Relaxed structures: P-3m1 Sb2Te(0001) on P63/mmc Os(0001)

3 cells of Sb2Te(0001) on 7 of Os(0001), with [1-100] along [5-4-10]; the film is strained by −3.4% and −3.4% in the plane and +5.4% along its normal. The learned potential PET-MAD placed the film on the substrate, for up to three pairs of terminations. DFT then relaxed up to 6 Å on each side of the interface, with the rest of the substrate held and the rest of the film rigid, and the same atoms of each slab alone.

The interface (42 Os, 18 Sb and 9 Te atoms), relaxed in r2SCAN+rVV10:
69
Lattice="-1.3642 7.0887 0 -5.4569 -4.7258 0 0 0 43.2" pbc="T T F"
Os -5.454 -3.148 7.152
Os -4.089 -0.785 7.152
Os -1.361 -0.785 7.152
Os -5.454 1.578 7.152
Os -2.725 1.578 7.152
Os -4.089 3.941 7.152
Os -1.361 3.941 7.152
Os -5.454 -1.574 9.239
Os -2.725 -1.574 9.239
Os -4.09 0.789 9.239
Os -1.361 0.789 9.239
Os -5.454 3.152 9.239
Os -2.726 3.152 9.239
Os -1.361 5.515 9.239
Os -5.456 -3.15 11.42
Os -4.092 -0.787 11.42
Os -1.364 -0.787 11.42
Os -5.456 1.576 11.42
Os -2.728 1.576 11.42
Os -4.092 3.938 11.42
Os -1.364 3.938 11.42
Os -5.459 -1.57 13.613
Os -2.73 -1.571 13.609
Os -4.096 0.79 13.609
Os -1.366 0.792 13.61
Os -5.459 3.154 13.612
Os -2.728 3.154 13.612
Os -1.367 5.515 13.612
Os -5.46 -3.147 15.748
Os -4.089 -0.784 15.746
Os -1.368 -0.784 15.747
Os -5.457 1.575 15.747
Os -2.73 1.575 15.747
Os -4.09 3.943 15.746
Os -1.366 3.941 15.771
Os -5.461 -1.582 17.83
Os -2.728 -1.571 17.837
Os -4.089 0.79 17.837
Os -1.363 0.786 17.834
Os -5.457 3.151 17.85
Os -2.735 3.16 17.832
Os -1.353 5.515 17.832
Sb -2.741 0.002 20.138
Sb -1.366 3.944 20.103
Sb -5.458 3.149 20.466
Sb -4.585 -1.531 21.927
Sb -3.134 2.378 21.936
Sb -1.843 6.258 21.936
Sb -5 0.812 24.197
Sb -0.901 1.561 24.204
Sb -3.662 4.728 24.202
Sb -2.733 0.005 25.824
Sb -5.462 3.156 25.824
Sb -1.369 3.944 25.824
Te -4.55 -1.572 28.581
Te -3.186 2.366 28.581
Te -1.822 6.305 28.581
Sb -5.003 0.79 30.342
Sb -0.91 1.578 30.342
Sb -3.639 4.728 30.342
Te -2.733 0.004 32.341
Te -5.461 3.154 32.341
Te -1.369 3.942 32.341
Sb -4.555 -1.577 34.375
Sb -3.191 2.361 34.375
Sb -1.827 6.3 34.375
Te -5.007 0.791 36.12
Te -0.914 1.579 36.12
Te -3.643 4.729 36.12

The strained slab of P-3m1 Sb2Te(0001) alone (18 Sb and 9 Te atoms), relaxed in r2SCAN+rVV10:
27
Lattice="-1.3642 7.0887 0 -5.4569 -4.7258 0 0 0 30.24" pbc="T T F"
Sb -2.733 0.002 7.177
Sb -5.462 3.153 7.177
Sb -1.369 3.94 7.177
Sb -4.552 -1.573 8.75
Sb -3.188 2.364 8.75
Sb -1.823 6.303 8.75
Sb -5.008 0.789 11.185
Sb -0.916 1.576 11.184
Sb -3.644 4.727 11.184
Sb -2.733 0.001 12.757
Sb -5.462 3.151 12.757
Sb -1.369 3.939 12.757
Te -4.55 -1.577 15.515
Te -3.186 2.362 15.515
Te -1.822 6.3 15.515
Sb -5.003 0.785 17.275
Sb -0.91 1.573 17.275
Sb -3.639 4.723 17.275
Te -2.733 -0.001 19.275
Te -5.461 3.15 19.275
Te -1.369 3.937 19.275
Sb -4.555 -1.582 21.309
Sb -3.191 2.357 21.309
Sb -1.827 6.295 21.309
Te -5.007 0.786 23.054
Te -0.914 1.574 23.054
Te -3.643 4.724 23.054

The interface (42 Os, 18 Sb and 9 Te atoms), relaxed in r2SCAN+rVV10:
69
Lattice="-1.3642 7.0887 0 -5.4569 -4.7258 0 0 0 43.2" pbc="T T F"
Os -5.454 -3.148 7.033
Os -4.089 -0.785 7.033
Os -1.361 -0.785 7.033
Os -5.454 1.578 7.033
Os -2.725 1.578 7.033
Os -4.089 3.941 7.033
Os -1.361 3.941 7.033
Os -5.454 -1.574 9.12
Os -2.725 -1.574 9.12
Os -4.09 0.789 9.12
Os -1.361 0.789 9.12
Os -5.454 3.152 9.12
Os -2.726 3.152 9.12
Os -1.361 5.515 9.12
Os -5.456 -3.15 11.3
Os -4.092 -0.787 11.3
Os -1.364 -0.787 11.3
Os -5.456 1.576 11.3
Os -2.728 1.576 11.3
Os -4.092 3.938 11.3
Os -1.364 3.938 11.3
Os -5.459 -1.573 13.487
Os -2.731 -1.573 13.489
Os -4.095 0.79 13.491
Os -1.367 0.789 13.487
Os -5.459 3.152 13.49
Os -2.732 3.154 13.488
Os -1.366 5.515 13.491
Os -5.459 -3.15 15.63
Os -4.092 -0.787 15.629
Os -1.367 -0.787 15.629
Os -5.458 1.577 15.645
Os -2.729 1.578 15.629
Os -4.095 3.942 15.63
Os -1.363 3.939 15.631
Os -5.46 -1.583 17.706
Os -2.729 -1.576 17.739
Os -4.101 0.779 17.706
Os -1.371 0.795 17.706
Os -5.445 3.148 17.708
Os -2.72 3.153 17.706
Os -1.37 5.526 17.707
Te -5.454 1.572 19.951
Te -1.362 2.365 19.985
Te -2.728 -1.576 20.395
Sb -4.558 -3.199 22.054
Sb -3.222 0.816 22.065
Sb -1.78 4.742 22.064
Te -4.998 -0.824 24.097
Te -0.954 0.03 24.103
Te -3.607 3.185 24.091
Sb -2.735 -1.567 26.15
Sb -5.463 1.583 26.15
Sb -1.371 2.371 26.15
Te -4.555 -3.141 27.912
Te -3.191 0.797 27.912
Te -1.827 4.736 27.912
Sb -5.014 -0.779 30.665
Sb -0.922 0.009 30.665
Sb -3.65 3.16 30.665
Sb -2.74 -1.566 32.249
Sb -5.468 1.584 32.249
Sb -1.375 2.372 32.249
Sb -4.56 -3.142 34.649
Sb -3.196 0.796 34.649
Sb -1.832 4.734 34.649
Sb -5.013 -0.78 36.234
Sb -0.92 0.008 36.234
Sb -3.649 3.158 36.234

The strained slab of P-3m1 Sb2Te(0001) alone (18 Sb and 9 Te atoms), relaxed in r2SCAN+rVV10:
27
Lattice="-1.3642 7.0887 0 -5.4569 -4.7258 0 0 0 30.24" pbc="T T F"
Te -2.727 -1.569 7.187
Te -5.456 1.582 7.187
Te -1.363 2.369 7.187
Sb -4.543 -3.145 8.918
Sb -3.179 0.793 8.918
Sb -1.815 4.732 8.918
Te -5 -0.782 10.953
Te -0.908 0.006 10.953
Te -3.636 3.156 10.953
Sb -2.725 -1.572 12.968
Sb -5.454 1.578 12.968
Sb -1.361 2.366 12.968
Te -4.546 -3.146 14.73
Te -3.181 0.792 14.73
Te -1.817 4.731 14.73
Sb -5.005 -0.784 17.483
Sb -0.912 0.004 17.483
Sb -3.641 3.155 17.483
Sb -2.73 -1.571 19.067
Sb -5.459 1.579 19.067
Sb -1.366 2.367 19.067
Sb -4.551 -3.147 21.467
Sb -3.186 0.791 21.467
Sb -1.822 4.729 21.467
Sb -5.004 -0.785 23.052
Sb -0.911 0.003 23.052
Sb -3.64 3.153 23.052
